Relaxed crystal structures

EuRhH2 (P4/mmm), relaxed in r2SCAN:
{"group": "P4/mmm", "cell": {"a": 3.633, "c": 3.784}, "sites": [["Eu", "1a", 0, 0, 0], ["Rh", "1d", 0.5, 0.5, 0.5], ["H", "2e", 0, 0.5, 0.5]]}

NaEuSe2 (R-3m), relaxed in r2SCAN:
{"group": "R-3m", "cell": {"a": 4.28, "c": 20.419}, "sites": [["Na", "3a", 0, 0, 0], ["Eu", "3b", 0, 0, 0.5], ["Se", "6c", 0, 0, 0.2449]]}

NaSrSe2 (R-3m), no spin, relaxed in r2SCAN:
{"group": "R-3m", "cell": {"a": 4.566, "c": 18.847}, "sites": [["Na", "3a", 0, 0, 0], ["Sr", "3b", 0, 0, 0.5], ["Se", "6c", 0, 0, 0.2521]]}

EuZrN2 (R-3m), relaxed in r2SCAN:
{"group": "R-3m", "cell": {"a": 3.347, "c": 17.19}, "sites": [["Zr", "3a", 0, 0, 0], ["Eu", "3b", 0, 0, 0.5], ["N", "6c", 0, 0, 0.2626]]}

CaZrN2 (R-3m), no spin, relaxed in r2SCAN:
{"group": "R-3m", "cell": {"a": 3.31, "c": 16.789}, "sites": [["Zr", "3a", 0, 0, 0], ["Ca", "3b", 0, 0, 0.5], ["N", "6c", 0, 0, 0.2618]]}

EuRhC2 (Amm2), relaxed in r2SCAN:
{"group": "Amm2", "cell": {"a": 3.857, "b": 4.719, "c": 6.378}, "sites": [["Eu", "2a", 0, 0, 0], ["Rh", "2b", 0.5, 0, 0.6218], ["C", "4e", 0.5, 0.1424, 0.3034]]}

EuIrSi2 (Cmcm), relaxed in r2SCAN:
{"group": "Cmcm", "cell": {"a": 4.342, "b": 17.051, "c": 4.072}, "sites": [["Eu", "4c", 0, 0.1046, 0.25], ["Ir", "4c", 0, 0.3211, 0.25], ["Si", "4c", 0, 0.4601, 0.25], ["Si", "4c", 0, 0.7524, 0.25]]}

EuIrC2 (Amm2), relaxed in r2SCAN:
{"group": "Amm2", "cell": {"a": 3.98, "b": 4.696, "c": 6.308}, "sites": [["Eu", "2a", 0, 0, 0], ["Ir", "2b", 0.5, 0, 0.6187], ["C", "4e", 0.5, 0.146, 0.3014]]}

EuCoC2 (Amm2), relaxed in r2SCAN:
{"group": "Amm2", "cell": {"a": 3.881, "b": 4.52, "c": 5.942}, "sites": [["Eu", "2a", 0, 0, 0], ["Co", "2b", 0.5, 0, 0.6137], ["C", "4e", 0.5, 0.1507, 0.3027]]}

EuFeC2 (Amm2), relaxed in r2SCAN:
{"group": "Amm2", "cell": {"a": 3.871, "b": 4.597, "c": 6.081}, "sites": [["Eu", "2a", 0, 0, 0], ["Fe", "2b", 0.5, 0, 0.6021], ["C", "4e", 0.5, 0.149, 0.2969]]}
